Relaxed point defects in HgCd3S8Li8 (Cmm2)

Each is one defect in a periodic cell, named by the atoms that it adds and removes. Nearby atoms may have rearranged, and its site needn't be the most stable one. Unless it was free, the lattice is the bulk crystal's, which may come from another functional.

One S vacancy (Cd12Hg4Li32S31, charge +2), relaxed in r2SCAN+rVV10:
79
Lattice="8.0988 -8.1197 0 -8.0988 -8.1197 0 0 0 -11.7047" pbc="T T T"
S 2.029 -12.115 -10.326
S 2.031 -4.123 -10.329
S -1.979 -12.176 -10.207
S 2.028 -8.123 -10.205
S -1.977 -4.065 -10.208
S -1.992 -8.12 -10.115
S 5.967 -8.119 -10.115
Cd -2.036 -14.153 -8.674
Cd -1.99 -10.19 -8.674
Cd 2.029 -10.127 -8.712
Cd 2.03 -6.114 -8.712
Cd -1.99 -6.049 -8.674
Cd -2.034 -2.088 -8.674
Cd 2.034 -13.667 -8.471
Cd 2.033 -2.572 -8.47
S 0.012 -14.221 -7.136
S 0.026 -10.181 -7.124
S 4.037 -10.183 -7.129
S -4.046 -10.143 -7.134
S -4.046 -6.096 -7.133
S 0.026 -6.058 -7.123
S 4.038 -6.057 -7.129
S 0.013 -2.019 -7.136
Li -0.008 -12.193 -5.853
Li -8.081 -8.12 -5.888
Li -4.065 -8.12 -5.9
Li 0.018 -8.12 -5.905
Li 4.034 -8.12 -5.917
Li -0.008 -4.046 -5.852
Li -4.042 -12.168 -5.842
Li -4.042 -4.071 -5.841
Li -1.99 -10.16 -5.674
Li 2.034 -10.161 -5.651
Li 6.056 -10.155 -5.674
Li -1.991 -6.079 -5.673
Li 2.034 -6.078 -5.651
Li 6.056 -6.084 -5.673
Li -6.062 -10.13 -5.616
Li -6.063 -6.109 -5.617
S -2.034 -12.182 -4.374
S 2.021 -12.198 -4.35
S -6.08 -8.119 -4.376
S -2.041 -8.12 -4.405
S 2.019 -8.12 -4.377
S 6.09 -8.12 -4.403
S -2.034 -4.057 -4.374
S 2.021 -4.042 -4.35
Li -0.016 -12.16 -3.084
Li -8.084 -8.12 -3.103
Li -4.068 -8.119 -3.14
Li -0.017 -8.119 -3.072
Li 4.06 -8.119 -3.115
Li -0.016 -4.079 -3.084
Li 4.048 -12.157 -3.039
Li 4.048 -4.082 -3.04
Li -2.025 -14.205 -2.904
Li -2.057 -10.157 -2.912
Li -6.084 -10.128 -2.864
Li 2.004 -10.136 -2.853
Li -6.084 -6.111 -2.864
Li -2.057 -6.083 -2.911
Li 2.004 -6.103 -2.853
Li -2.025 -2.034 -2.904
S -0.001 -14.209 -1.623
S -4.075 -10.135 -1.626
S -0.054 -10.147 -1.644
S 4.056 -10.115 -1.644
S -4.075 -6.105 -1.627
S -0.054 -6.091 -1.644
S 4.056 -6.125 -1.644
S -0.001 -2.03 -1.624
Cd -3.505 -8.12 -0.295
Hg 7.503 -8.118 -0.278
Hg -3.936 -12.224 -0.061
Cd -0.027 -12.156 -0.081
Cd 3.987 -8.12 -0.056
Cd -0.028 -4.083 -0.081
Hg -3.936 -4.016 -0.06
Hg 0.054 -8.12 -0.04

One S vacancy (Cd12Hg4Li32S31, charge -2), loosely relaxed in r2SCAN+rVV10:
79
Lattice="8.0988 -8.1197 0 -8.0988 -8.1197 0 0 0 -11.7047" pbc="T T T"
Hg -7.268 -8.121 -11.655
Cd -4.585 -8.12 -11.675
Cd 4.175 -8.12 -11.677
Hg 3.997 -12.208 -11.627
Hg -0.145 -8.12 -11.63
Hg 3.997 -4.032 -11.627
S 6.331 -8.118 -10.368
S -2.333 -8.121 -10.309
S -1.991 -12.177 -10.204
S 2.033 -8.122 -10.218
S -1.992 -4.062 -10.208
S 2.005 -12.48 -10.07
S 2.002 -3.752 -10.07
Cd 2.037 -10.272 -8.798
Cd 6.149 -10.064 -8.773
Cd -5.998 -9.472 -8.769
Cd -5.998 -6.764 -8.772
Cd 6.15 -6.175 -8.773
Cd 2.037 -5.968 -8.799
Cd -2.081 -10.116 -8.739
Cd -2.08 -6.124 -8.739
S 0.002 -10.116 -7.189
S 4.068 -10.129 -7.197
S 0.003 -6.124 -7.188
S 4.069 -6.11 -7.197
S 0.006 -14.214 -7.123
S -4.003 -10.173 -7.072
S -4.003 -6.067 -7.072
S 0.007 -2.026 -7.122
Li -0.002 -12.162 -5.949
Li 4.064 -12.15 -5.905
Li -4.03 -8.12 -5.86
Li -0.002 -8.12 -5.875
Li 4.066 -8.12 -5.905
Li -0.002 -4.078 -5.947
Li 4.065 -4.089 -5.905
Li 8.092 -8.12 -5.841
Li -1.992 -14.214 -5.709
Li 2.037 -14.195 -5.731
Li -2.026 -10.137 -5.676
Li 2.041 -10.124 -5.74
Li -2.027 -6.102 -5.677
Li 2.042 -6.116 -5.74
Li -1.993 -2.026 -5.708
Li 2.038 -2.045 -5.73
S -2.057 -12.161 -4.397
S 2.026 -12.133 -4.42
S -6.082 -8.12 -4.368
S 2.017 -8.12 -4.378
S 6.035 -8.12 -4.363
S -2.057 -4.078 -4.397
S 2.027 -4.107 -4.42
S -1.996 -8.12 -4.328
Li -0.022 -12.163 -3.112
Li -0.022 -4.076 -3.112
Li 4.021 -12.196 -3.02
Li -4.059 -8.119 -3.025
Li 0.015 -8.12 -2.97
Li 4.031 -8.12 -3.03
Li 4.021 -4.043 -3.02
Li 1.979 -14.182 -2.892
Li 2.002 -10.155 -2.864
Li 6.017 -10.192 -2.885
Li 8.062 -8.12 -2.893
Li 2.002 -6.085 -2.864
Li 6.016 -6.047 -2.886
Li 1.979 -2.057 -2.891
Li -2.034 -10.149 -2.812
Li -2.034 -6.091 -2.812
S -0.073 -14.09 -1.76
S -0.072 -2.151 -1.759
S 0 -10.164 -1.574
S 4.002 -10.151 -1.583
S -4.087 -10.141 -1.618
S -4.087 -6.098 -1.618
S 0 -6.075 -1.574
S 4.002 -6.089 -1.584
Cd 0.067 -12.271 -0.029
Cd 0.067 -3.968 -0.031

One S vacancy (Cd12Hg4Li32S31, charge +1, atomic moments summing to 0.5 μB), loosely relaxed in r2SCAN+rVV10:
79
Lattice="8.0988 -8.1197 0 -8.0988 -8.1197 0 0 0 -11.7047" pbc="T T T"
Hg -7.502 -8.119 -11.487
S 2.034 -12.144 -10.32
S 2.116 -8.121 -10.256
S 6.255 -8.12 -10.267
S 2.034 -4.095 -10.32
S -1.972 -12.199 -10.179
S -2.042 -8.119 -10.186
S -1.973 -4.043 -10.178
Cd -2.023 -10.168 -8.703
Cd 2.023 -10.132 -8.739
Cd 6.042 -10.085 -8.723
Cd 6.042 -6.155 -8.723
Cd -2.023 -6.072 -8.702
Cd 2.024 -6.109 -8.739
Cd 1.969 -13.858 -8.588
Cd 1.968 -2.381 -8.587
S -4.091 -10.123 -7.164
S -4.091 -6.117 -7.164
S -0.014 -14.237 -7.126
S 0.004 -10.164 -7.146
S 4.034 -10.167 -7.139
S 0.005 -6.076 -7.146
S 4.034 -6.072 -7.139
S -0.014 -2.002 -7.126
Li -0.022 -12.185 -5.874
Li -4.1 -8.12 -5.892
Li -0.008 -8.12 -5.903
Li 4.026 -8.12 -5.905
Li -4.063 -4.075 -5.879
Li -0.022 -4.054 -5.873
Li 4.036 -4.045 -5.879
Li 8.09 -8.119 -5.828
Li -2.022 -10.154 -5.693
Li 2.021 -10.152 -5.677
Li 6.037 -10.152 -5.667
Li -2.022 -6.086 -5.693
Li 2.021 -6.088 -5.677
Li 6.037 -6.088 -5.667
Li -6.093 -10.126 -5.631
Li -6.093 -6.113 -5.631
S -2.047 -12.175 -4.384
S 2.012 -12.185 -4.385
S -6.111 -8.119 -4.351
S -2.063 -8.12 -4.412
S 1.993 -8.12 -4.384
S 6.064 -8.12 -4.382
S -2.047 -4.064 -4.384
S 2.011 -4.054 -4.385
Li -0.014 -12.211 -3.067
Li 4.028 -12.15 -3.054
Li -4.088 -8.119 -3.12
Li -0.043 -8.12 -3.057
Li 4.028 -8.12 -3.102
Li 4.028 -4.089 -3.054
Li -0.014 -4.029 -3.067
Li 1.971 -14.201 -2.852
Li -2.071 -10.157 -2.905
Li 1.968 -10.144 -2.867
Li 6.06 -10.131 -2.853
Li 8.067 -8.119 -2.949
Li -2.071 -6.082 -2.905
Li 1.968 -6.095 -2.867
Li 6.061 -6.108 -2.853
Li 1.971 -2.038 -2.852
S 4.007 -10.126 -1.654
S 4.007 -6.114 -1.654
S -0.022 -14.215 -1.601
S -0.074 -10.154 -1.642
S -4.1 -10.142 -1.63
S -4.1 -6.097 -1.63
S -0.075 -6.086 -1.642
S -0.023 -2.023 -1.601
Cd -3.81 -8.119 -0.185
Hg -3.906 -12.232 -0.051
Cd -0.025 -12.192 -0.088
Cd 4.21 -8.119 -0.053
Hg -3.906 -4.007 -0.051
Cd -0.026 -4.047 -0.088
Hg 0.088 -8.12 -0.043

One S vacancy (Cd12Hg4Li32S31, charge -1, atomic moments summing to 0.6 μB), loosely relaxed in r2SCAN+rVV10:
79
Lattice="8.0988 -8.1197 0 -8.0988 -8.1197 0 0 0 -11.7047" pbc="T T T"
Cd -4.512 -8.12 -11.689
Hg -0.106 -8.12 -11.653
Cd 4.179 -8.12 -11.694
Hg 4.014 -12.191 -11.648
Hg 4.013 -4.048 -11.648
Hg -7.277 -8.12 -11.452
S 6.336 -8.12 -10.362
S -2.307 -8.12 -10.308
S -1.985 -12.183 -10.208
S 2.045 -8.119 -10.22
S -1.984 -4.056 -10.208
S 1.989 -12.445 -10.099
S 1.989 -3.795 -10.099
Cd 2.034 -10.252 -8.78
Cd 6.116 -10.072 -8.772
Cd -6.066 -9.597 -8.813
Cd -6.065 -6.642 -8.813
Cd 6.116 -6.168 -8.773
Cd 2.033 -5.987 -8.78
Cd -2.056 -10.118 -8.749
Cd -2.056 -6.121 -8.749
S 0.02 -14.239 -7.159
S -0.004 -10.127 -7.183
S 4.064 -10.137 -7.183
S -0.004 -6.112 -7.183
S 4.064 -6.102 -7.183
S 0.02 -2 -7.159
S -4.056 -10.129 -7.147
S -4.056 -6.11 -7.147
Li 0.005 -12.175 -5.946
Li 4.048 -12.177 -5.926
Li -4.046 -8.12 -5.867
Li -0.004 -8.12 -5.884
Li 4.057 -8.12 -5.902
Li 0.005 -4.064 -5.946
Li 4.048 -4.062 -5.926
Li 8.09 -8.12 -5.839
Li -2.01 -14.22 -5.701
Li -6.068 -10.153 -5.727
Li -2.033 -10.137 -5.694
Li 2.034 -10.133 -5.722
Li -6.069 -6.087 -5.727
Li -2.033 -6.102 -5.695
Li 2.034 -6.106 -5.722
Li -2.01 -2.019 -5.701
S -2.045 -12.17 -4.394
S 2.023 -12.158 -4.412
S -6.084 -8.12 -4.373
S -2.014 -8.12 -4.352
S 2.013 -8.12 -4.378
S 6.054 -8.12 -4.359
S -2.045 -4.069 -4.394
S 2.023 -4.081 -4.412
Li -0.009 -12.207 -3.077
Li -0.009 -4.032 -3.077
Li 4.026 -12.183 -3.028
Li -4.058 -8.12 -3.043
Li 0.003 -8.12 -2.99
Li 4.033 -8.12 -3.047
Li 4.026 -4.056 -3.028
Li 1.991 -14.195 -2.891
Li 2 -10.156 -2.864
Li 8.083 -8.12 -2.912
Li 2 -6.083 -2.864
Li 1.991 -2.045 -2.891
Li 6.057 -10.162 -2.842
Li -2.038 -10.147 -2.825
Li -2.038 -6.092 -2.825
Li 6.057 -6.077 -2.842
S -0.013 -14.179 -1.649
S -0.009 -10.172 -1.586
S -4.096 -10.127 -1.608
S 4.012 -10.148 -1.595
S -4.096 -6.112 -1.608
S -0.009 -6.067 -1.585
S 4.012 -6.091 -1.595
S -0.013 -2.06 -1.649
Cd 0.047 -12.246 -0.03
Cd 0.047 -3.993 -0.03

One Hg vacancy (Cd12Hg3Li32S32, charge -2), relaxed in r2SCAN+rVV10:
79
Lattice="8.0988 -8.1197 0 -8.0988 -8.1197 0 0 0 -11.7047" pbc="T T T"
Hg -4.037 -12.177 -11.674
Cd -4.239 -8.119 -11.683
Cd 4.235 -8.118 -11.682
Hg -4.034 -4.059 -11.674
S -6.341 -8.118 -10.367
S 6.314 -8.116 -10.358
S -2.097 -8.118 -10.267
S 2.096 -8.118 -10.254
S -1.985 -12.197 -10.175
S 1.994 -12.198 -10.179
S -1.984 -4.04 -10.172
S 1.99 -4.04 -10.183
Cd -6.086 -10.009 -8.781
Cd 6.106 -10.007 -8.774
Cd -6.088 -6.231 -8.779
Cd 6.106 -6.233 -8.773
Cd -2.032 -10.129 -8.737
Cd 2.051 -10.14 -8.734
Cd -2.031 -6.107 -8.739
Cd 2.052 -6.096 -8.735
S 0.007 -14.22 -7.107
S -4.057 -10.133 -7.147
S 0.005 -10.12 -7.145
S 4.068 -10.135 -7.14
S -4.057 -6.103 -7.147
S 0.005 -6.117 -7.146
S 4.068 -6.103 -7.141
S 0.007 -2.017 -7.107
Li -4.049 -12.177 -5.914
Li 0.001 -12.166 -5.916
Li -4.072 -8.118 -5.868
Li 0 -8.118 -5.856
Li 4.074 -8.118 -5.865
Li -4.049 -4.06 -5.913
Li 0.001 -4.071 -5.916
Li -8.097 -8.118 -5.781
Li -2.003 -14.212 -5.679
Li -6.076 -10.145 -5.683
Li -2.037 -10.131 -5.704
Li 2.051 -10.13 -5.7
Li -6.076 -6.092 -5.683
Li -2.037 -6.106 -5.704
Li 2.051 -6.107 -5.701
Li -2.003 -2.026 -5.679
S -2.052 -12.146 -4.418
S 2.043 -12.147 -4.417
S -2.024 -8.118 -4.372
S 2.017 -8.118 -4.369
S -2.052 -4.091 -4.418
S 2.043 -4.09 -4.418
S -6.068 -8.119 -4.347
S 6.066 -8.119 -4.347
Li -0.006 -12.205 -3.097
Li -0.006 -4.032 -3.097
Li 4.045 -12.177 -3.031
Li -4.054 -8.119 -3.037
Li -0.006 -8.118 -2.995
Li 4.052 -8.118 -3.036
Li 4.045 -4.06 -3.032
Li -2.022 -14.182 -2.853
Li 1.997 -14.18 -2.855
Li -2.029 -10.156 -2.861
Li 2.002 -10.157 -2.859
Li -2.029 -6.081 -2.861
Li 2.003 -6.08 -2.859
Li -2.022 -2.056 -2.851
Li 1.997 -2.059 -2.856
Li 0.001 -0.001 -2.7
S -0.013 -14.101 -1.722
S -0.013 -2.138 -1.72
S -0.017 -10.162 -1.617
S -4.052 -10.14 -1.623
S 4.021 -10.138 -1.621
S -4.052 -6.097 -1.623
S -0.016 -6.076 -1.617
S 4.021 -6.098 -1.62
Cd 0.007 -12.283 -0.06
Cd 0.009 -3.953 -0.06
Hg 0.009 -8.119 -0.009

One Hg vacancy (Cd12Hg3Li32S32, charge -1, atomic moments summing to 0.7 μB), loosely relaxed in r2SCAN+rVV10:
79
Lattice="8.0988 -8.1197 0 -8.0988 -8.1197 0 0 0 -11.7047" pbc="T T T"
Hg -4.042 -12.178 -11.671
Cd -4.253 -8.119 -11.691
Hg -4.041 -4.059 -11.672
S -6.38 -8.12 -10.363
S -2.109 -8.12 -10.257
S 6.296 -8.12 -10.331
S -1.985 -12.182 -10.186
S 2.005 -12.197 -10.173
S 2.105 -8.118 -10.239
S -1.984 -4.052 -10.186
S 2.006 -4.039 -10.172
Cd -6.087 -10.008 -8.774
Cd -6.087 -6.229 -8.774
Cd -2.027 -10.131 -8.731
Cd 2.044 -10.147 -8.728
Cd 6.137 -10.075 -8.75
Cd 6.137 -6.163 -8.75
Cd -2.027 -6.106 -8.732
Cd 2.044 -6.089 -8.729
S -4.061 -10.131 -7.157
S 0.008 -10.12 -7.154
S 4.081 -10.133 -7.16
S -4.06 -6.106 -7.156
S 0.008 -6.117 -7.154
S 4.081 -6.104 -7.16
S 0.013 -14.221 -7.109
S 0.013 -2.016 -7.109
Li -4.044 -12.174 -5.922
Li 0.001 -12.165 -5.92
Li -4.067 -8.119 -5.873
Li 0.002 -8.118 -5.863
Li 4.08 -8.118 -5.872
Li -4.044 -4.064 -5.922
Li 0.001 -4.072 -5.92
Li -8.098 -8.119 -5.784
Li -2.001 -14.213 -5.68
Li -6.075 -10.144 -5.682
Li -2.039 -10.128 -5.705
Li 2.044 -10.129 -5.701
Li -6.075 -6.093 -5.682
Li -2.038 -6.109 -5.705
Li 2.044 -6.108 -5.701
Li -2 -2.024 -5.68
S 2.036 -12.153 -4.408
S -2.053 -12.146 -4.419
S -2.028 -8.119 -4.372
S 2.024 -8.118 -4.375
S -2.053 -4.091 -4.419
S 2.036 -4.084 -4.408
S -6.077 -8.119 -4.34
S 6.071 -8.118 -4.349
Li -0.022 -12.188 -3.091
Li -0.022 -4.049 -3.091
Li 4.044 -12.183 -3.032
Li -4.058 -8.119 -3.037
Li -0.004 -8.119 -3.005
Li 4.057 -8.119 -3.049
Li 4.044 -4.054 -3.032
Li -2.02 -14.178 -2.88
Li 2.001 -14.19 -2.857
Li 2.012 -10.152 -2.86
Li -2.033 -10.149 -2.856
Li -2.033 -6.088 -2.856
Li 2.012 -6.085 -2.86
Li -2.02 -2.059 -2.88
Li 2.001 -2.048 -2.857
Li 8.091 -8.119 -2.706
S -0.026 -14.104 -1.696
S -0.026 -2.134 -1.695
S -0.01 -10.153 -1.618
S -4.063 -10.14 -1.611
S 4.04 -10.141 -1.619
S -4.064 -6.097 -1.612
S -0.01 -6.084 -1.618
S 4.04 -6.096 -1.619
Cd 0.021 -12.24 -0.053
Cd 0.022 -3.996 -0.053
Hg 0 -8.119 -0.001
Cd 4.197 -8.119 -0.02

One Cd vacancy (Cd11Hg4Li32S32, charge -2), loosely relaxed in r2SCAN+rVV10:
79
Lattice="8.0988 -8.1197 0 -8.0988 -8.1197 0 0 0 -11.7047" pbc="T T T"
Hg 0.024 -15.994 -11.701
Hg -3.806 -12.181 -11.594
Hg 3.818 -12.181 -11.576
S -1.706 -12.181 -10.356
S 1.695 -12.177 -10.367
S -2.046 -4.054 -10.264
S 2.039 -4.059 -10.267
S -6.05 -8.11 -10.163
S -2.035 -8.139 -10.18
S 2.047 -8.138 -10.168
S 6.062 -8.107 -10.173
Cd -1.995 -14.092 -8.767
Cd 2.01 -14.08 -8.773
Cd -1.997 -10.27 -8.767
Cd 2.009 -10.285 -8.773
Cd -2.025 -6.076 -8.744
Cd 2.042 -6.068 -8.738
Cd 2.043 -2.053 -8.737
Cd -2.025 -2.045 -8.744
S 4.04 -10.18 -7.156
S -4.06 -6.062 -7.153
S 0.006 -14.198 -7.104
S -4.034 -10.178 -7.146
S 0.006 -10.164 -7.103
S 0.005 -6.068 -7.145
S 4.066 -6.064 -7.147
S 0.004 -2.054 -7.147
Li -4.052 -8.119 -5.933
Li 0 -8.111 -5.906
Li 4.047 -8.123 -5.934
Li -0.002 -4.061 -5.863
Li -0.001 -0.012 -5.906
Li -4.028 -12.181 -5.843
Li 0.001 -12.181 -5.778
Li 4.026 -12.181 -5.844
Li -2.006 -14.206 -5.678
Li 2.023 -14.204 -5.679
Li -6.049 -10.171 -5.7
Li -2.006 -10.156 -5.678
Li 2.024 -10.158 -5.68
Li -2.038 -6.069 -5.704
Li 2.051 -6.071 -5.7
Li -2.038 -2.053 -5.704
S -6.06 -8.152 -4.425
S 6.046 -8.155 -4.428
S -2.052 -8.087 -4.428
S 2.039 -8.09 -4.425
S -2.04 -4.061 -4.374
S 2.029 -4.061 -4.374
S -2.033 -12.181 -4.335
S 2.028 -12.181 -4.335
Li -4.055 -8.119 -3.073
Li -0.01 -8.107 -3.065
Li 4.043 -8.124 -3.073
Li -0.01 -0.017 -3.064
Li 4.037 -12.181 -2.97
Li -0.006 -4.061 -3.034
Li 4.052 -4.062 -2.973
Li 6.068 -10.151 -2.851
Li -2.042 -10.111 -2.863
Li 2.008 -10.112 -2.86
Li -6.09 -6.13 -2.86
Li -2.031 -6.091 -2.852
Li 2 -6.093 -2.853
Li 6.056 -6.134 -2.864
Li 2 -2.03 -2.852
Li -0.004 -12.18 -2.733
S -0.021 -14.311 -1.757
S -0.021 -10.049 -1.753
S -4.078 -10.135 -1.616
S 4.042 -10.134 -1.613
S -4.056 -6.108 -1.614
S -0.016 -6.086 -1.622
S 4.02 -6.107 -1.616
S -0.017 -2.037 -1.622
Cd -0.002 -4.06 -0.08
Hg 0.023 -8.368 -0.002
Cd -4.042 -8.122 -0.022
Cd 4.059 -8.12 -0.022

One Cd vacancy (Cd11Hg4Li32S32, charge -1, atomic moments summing to 0.7 μB), loosely relaxed in r2SCAN+rVV10:
79
Lattice="8.0988 -8.1197 0 -8.0988 -8.1197 0 0 0 -11.7047" pbc="T T T"
Hg 0.041 -16.056 -11.699
Hg 0.04 -8.306 -11.7
Hg -3.844 -12.181 -11.616
Hg 3.821 -12.18 -11.588
S 1.665 -12.185 -10.379
S -1.727 -12.184 -10.344
S -2.054 -4.064 -10.264
S 2.057 -4.065 -10.263
S -6.036 -8.101 -10.167
S -2.031 -8.129 -10.19
S 2.063 -8.134 -10.167
S 6.068 -8.107 -10.19
Cd -1.972 -14.133 -8.755
Cd 2.005 -14.075 -8.773
Cd 2.006 -10.289 -8.773
Cd -1.974 -10.229 -8.755
Cd -2.023 -6.073 -8.736
Cd 2.037 -6.077 -8.731
Cd -2.023 -2.049 -8.736
Cd 2.038 -2.046 -8.731
S -4.022 -10.178 -7.159
S 4.034 -10.181 -7.16
S -4.064 -6.061 -7.161
S 0.007 -6.067 -7.15
S 4.077 -6.064 -7.16
S 0.009 -14.197 -7.111
S 0.009 -10.165 -7.109
S 0.007 -2.055 -7.149
Li -4.047 -8.115 -5.94
Li -0.001 -8.111 -5.913
Li 4.052 -8.126 -5.94
Li 0.001 -4.061 -5.867
Li -0.001 -0.011 -5.913
Li -4.022 -12.181 -5.848
Li -0.002 -12.181 -5.783
Li 4.03 -12.181 -5.849
Li -2.003 -14.203 -5.682
Li 2.02 -14.203 -5.681
Li -2.003 -10.159 -5.681
Li 2.02 -10.159 -5.681
Li -2.042 -6.068 -5.704
Li 2.043 -6.07 -5.698
Li -2.042 -2.055 -5.703
Li 2.043 -2.052 -5.697
S 6.044 -8.154 -4.427
S -6.069 -8.146 -4.413
S -2.055 -8.087 -4.427
S 2.03 -8.095 -4.413
S -2.042 -4.062 -4.37
S 2.033 -4.061 -4.371
S -2.028 -12.181 -4.335
S 2.016 -12.181 -4.326
Li -4.058 -8.116 -3.073
Li -0.026 -8.093 -3.06
Li 4.041 -8.125 -3.074
Li -0.026 -0.029 -3.06
Li -4.04 -12.181 -2.982
Li 4.033 -12.181 -2.971
Li -0.007 -4.061 -3.04
Li -2.038 -10.108 -2.892
Li 2.01 -10.12 -2.863
Li -6.088 -6.122 -2.862
Li 6.061 -6.135 -2.892
Li 6.064 -10.156 -2.848
Li -2.035 -6.087 -2.848
Li 2.01 -6.089 -2.849
Li 2.01 -2.033 -2.849
Li -0.01 -12.181 -2.726
S -0.034 -14.314 -1.722
S -0.034 -10.047 -1.722
S -4.06 -10.138 -1.61
S 4.032 -10.134 -1.607
S -4.066 -6.108 -1.605
S -0.014 -6.081 -1.617
S 4.039 -6.104 -1.609
S -0.014 -2.042 -1.617
Cd -0.004 -4.061 -0.066
Cd -4.041 -8.122 -0.022
Cd 4.059 -8.12 -0.022

One interstitial S atom (Cd12Hg4Li32S33, charge -2), loosely relaxed in r2SCAN+rVV10:
81
Lattice="8.0988 -8.1197 0 -8.0988 -8.1197 0 0 0 -11.7047" pbc="T T T"
Cd 3.887 -7.876 -11.48
Hg 0.065 -8.142 -11.395
S -6.029 -8.03 -10.277
S -1.992 -12.196 -10.161
S 1.986 -12.102 -10.239
S -2.05 -8.108 -10.194
S 6.064 -8.139 -10.249
S -2.039 -4.055 -10.195
S 1.998 -3.937 -10.24
S 2.156 -7.873 -9.563
Cd 2.042 -14.137 -8.758
Cd -6.063 -10.018 -8.753
Cd -1.971 -10.158 -8.698
Cd 6.044 -10.146 -8.72
Cd -1.965 -6.054 -8.686
Cd 6.037 -6.13 -8.697
Cd 2.048 -10.14 -8.64
Cd 2.039 -5.701 -8.468
S 0.016 -14.249 -7.179
S -4.039 -10.117 -7.181
S -4.045 -6.124 -7.173
S 0.006 -1.99 -7.184
S -0.003 -10.174 -7.088
S 4.087 -10.202 -7.084
S -0.03 -6.058 -7.045
S 4.112 -6.039 -7.038
Li -0.013 -12.227 -5.935
Li -4.05 -12.129 -5.895
Li -4.025 -8.126 -5.888
Li 4.003 -8.127 -5.875
Li 8.082 -8.124 -5.879
Li -4.026 -4.114 -5.91
Li 0.007 -4.011 -5.909
Li -6.065 -10.106 -5.759
Li 0.051 -8.124 -5.823
Li -1.996 -10.157 -5.708
Li -6.067 -6.132 -5.743
Li -2.001 -6.124 -5.687
Li 6.075 -6.122 -5.696
Li -2.029 -2.035 -5.715
Li 2.049 -10.189 -5.585
Li 2.049 -6.074 -5.498
S -2.091 -12.234 -4.498
S -1.978 -4.096 -4.497
S 2.032 -3.951 -4.471
S 2.025 -12.281 -4.441
S -6.079 -8.12 -4.428
S -2.035 -8.145 -4.391
S 2.035 -8.142 -4.441
S 6.082 -8.142 -4.389
Li -0.079 -12.308 -3.216
Li -3.985 -4.146 -3.159
Li -4.057 -8.092 -3.092
Li 0.068 -4.161 -3.135
Li 3.973 -4.135 -3.078
Li 0.005 -0.014 -3.051
Li -2.22 -10.252 -3.037
Li -1.862 -2.134 -3.02
Li 2.01 -2.023 -2.969
Li 3.98 -8.27 -2.93
Li -6.078 -6.111 -2.906
Li -2.049 -6.096 -2.92
Li 6.085 -6.112 -2.916
Li 0.064 -8.318 -2.8
Li 1.966 -10.402 -2.603
Li 2 -6.549 -2.299
S -0.37 -10.533 -1.855
S 4.336 -10.389 -1.848
S 0.014 -14.269 -1.667
S -4.142 -10.105 -1.673
S -4.077 -6.113 -1.668
S -0.161 -5.94 -1.657
S 0.061 -2.036 -1.675
S 4.196 -5.972 -1.594
S 1.936 -8.651 -1.067
Cd -0.033 -12.207 -0.102
Hg 4.02 -12.012 -0.065
Cd -4.008 -8.098 -0.116
Cd -0.047 -4.032 -0.069
Hg -0.004 -0.047 -0.073
Hg -3.989 -12.076 -0.02

One interstitial S atom (Cd12Hg4Li32S33, charge -1, atomic moments summing to 0.7 μB), loosely relaxed in r2SCAN+rVV10:
81
Lattice="8.0988 -8.1197 0 -8.0988 -8.1197 0 0 0 -11.7047" pbc="T T T"
Hg -3.954 -12.013 -11.697
Hg 0.229 -8.234 -11.646
Cd 3.997 -7.627 -11.315
S 2.022 -12.063 -10.261
S -1.953 -8.136 -10.291
S -6.014 -7.993 -10.256
S -1.96 -12.184 -10.168
S 6.153 -8.116 -10.183
S -1.971 -4.098 -10.176
S 2.018 -3.893 -10.24
S 1.988 -7.765 -9.706
Cd 2.017 -14.076 -8.753
Cd 6.051 -10.168 -8.722
Cd -1.997 -10.111 -8.729
Cd -6.084 -9.985 -8.737
Cd 2.041 -10.045 -8.724
Cd -1.959 -6.161 -8.708
Cd 6.054 -6.087 -8.659
Cd 1.995 -5.651 -8.447
S -4.047 -10.131 -7.177
S -4.048 -6.11 -7.185
S -0.008 -1.998 -7.159
S 0.012 -14.232 -7.147
S 0 -10.161 -7.128
S 4.054 -10.153 -7.121
S -0.049 -6.052 -7.014
S 4.073 -6.068 -7.042
Li -4.048 -4.083 -5.952
Li -0.032 -12.204 -5.929
Li -4.072 -12.144 -5.88
Li -4.054 -8.123 -5.912
Li 0.016 -8.132 -5.858
Li 8.072 -8.121 -5.872
Li -0.011 -4.008 -5.879
Li 4.004 -8.128 -5.829
Li -2.016 -10.157 -5.724
Li 2.02 -10.188 -5.679
Li -6.074 -10.12 -5.74
Li 6.053 -10.144 -5.717
Li -6.078 -6.129 -5.74
Li -2.041 -6.097 -5.686
Li 6.062 -6.103 -5.67
Li 2.01 -6.099 -5.479
S 1.976 -12.257 -4.457
S -2.096 -12.206 -4.447
S 2 -8.189 -4.372
S -6.105 -8.12 -4.414
S -2.068 -8.136 -4.41
S 6.058 -8.131 -4.362
S -2.01 -4.087 -4.441
S 2.011 -3.975 -4.448
Li -0.089 -12.24 -3.156
Li -4.08 -4.239 -3.208
Li -4.088 -8.118 -3.101
Li 0.07 -4.199 -3.106
Li -2.228 -10.22 -3.003
Li -0.075 -8.259 -2.978
Li 8.083 -8.119 -3.034
Li 3.943 -4.103 -3.048
Li -1.889 -2.091 -3.027
Li 1.964 -2.031 -2.953
Li 1.975 -14.235 -2.905
Li 1.928 -10.305 -2.867
Li 4.027 -8.289 -2.871
Li -2.052 -6.119 -2.889
Li 6.051 -6.089 -2.887
Li 2.046 -6.654 -2.353
S 4.278 -10.515 -1.856
S -0.335 -10.35 -1.784
S -0.02 -14.22 -1.652
S -4.173 -10.103 -1.672
S -4.098 -6.159 -1.678
S -0.09 -6.084 -1.626
S 4.14 -5.956 -1.565
S 0.005 -2.067 -1.65
S 2.491 -9.073 -0.944
Cd 0.006 -12.158 -0.101
Hg -8.033 -8.161 -0.077
Cd -3.984 -8.131 -0.074
Cd 0.009 -4.085 -0.063
Hg -3.978 -4.127 -0.017
